Relaxed crystal structures

PdGe2 (Cmce), relaxed in PBEsol:
{"group": "Cmce", "cell": {"a": 11.547, "b": 5.967, "c": 5.956}, "sites": [["Pd", "8d", 0.1171, 0, 0], ["Ge", "8f", 0, 0.3499, 0.1508], ["Ge", "8e", 0.25, 0.2525, 0.25]]}

Pt4Ge8P (Pm-3m), relaxed in r2SCAN:
{"group": "Pm-3m", "cell": {"a": 6.149}, "sites": [["Pt", "1a", 0, 0, 0], ["Pt", "3c", 0, 0.5, 0.5], ["Ge", "8g", 0.2445, 0.2445, 0.2445], ["P", "1b", 0.5, 0.5, 0.5]]}

Pt4Ge8P (P4mm), relaxed in r2SCAN:
{"group": "P4mm", "cell": {"a": 6.228, "c": 6.361}, "sites": [["Pt", "1a", 0, 0, 0], ["Pt", "1b", 0.5, 0.5, 0.2138], ["Pt", "2c", 0.5, 0, 0.5247], ["Ge", "4d", 0.2246, 0.2246, 0.2861], ["Ge", "4d", 0.2354, 0.2354, 0.7438], ["P", "1b", 0.5, 0.5, 0.8655]]}

PtGe2 (Cmce), relaxed in r2SCAN:
{"group": "Cmce", "cell": {"a": 11.607, "b": 6.022, "c": 6.001}, "sites": [["Pt", "8d", 0.1198, 0, 0], ["Ge", "8f", 0, 0.3518, 0.1486], ["Ge", "8e", 0.25, 0.2531, 0.25]]}

PtGe2 (Pa-3), relaxed in r2SCAN:
{"group": "Pa-3", "cell": {"a": 6.07}, "sites": [["Pt", "4a", 0, 0, 0], ["Ge", "8c", 0.3788, 0.3788, 0.3788]]}

PtGe2 (Cmce), relaxed in r2SCAN:
{"group": "Cmce", "cell": {"a": 4.837, "b": 6.543, "c": 6.579}, "sites": [["Pt", "4a", 0, 0, 0], ["Ge", "8f", 0, 0.1406, 0.3664]]}

PtGe2 (P21/c), relaxed in r2SCAN:
{"group": "P2_1/c", "cell": {"a": 8.352, "b": 6.207, "c": 6.392, "beta": 100.16}, "sites": [["Pt", "2a", 0, 0, 0], ["Pt", "4e", 0.3142, 0.0002, 0.2778], ["Ge", "4e", 0.053, 0.1281, 0.3786], ["Ge", "4e", 0.2702, 0.6247, 0.4028], ["Ge", "4e", 0.3975, 0.1263, 0.6664]]}
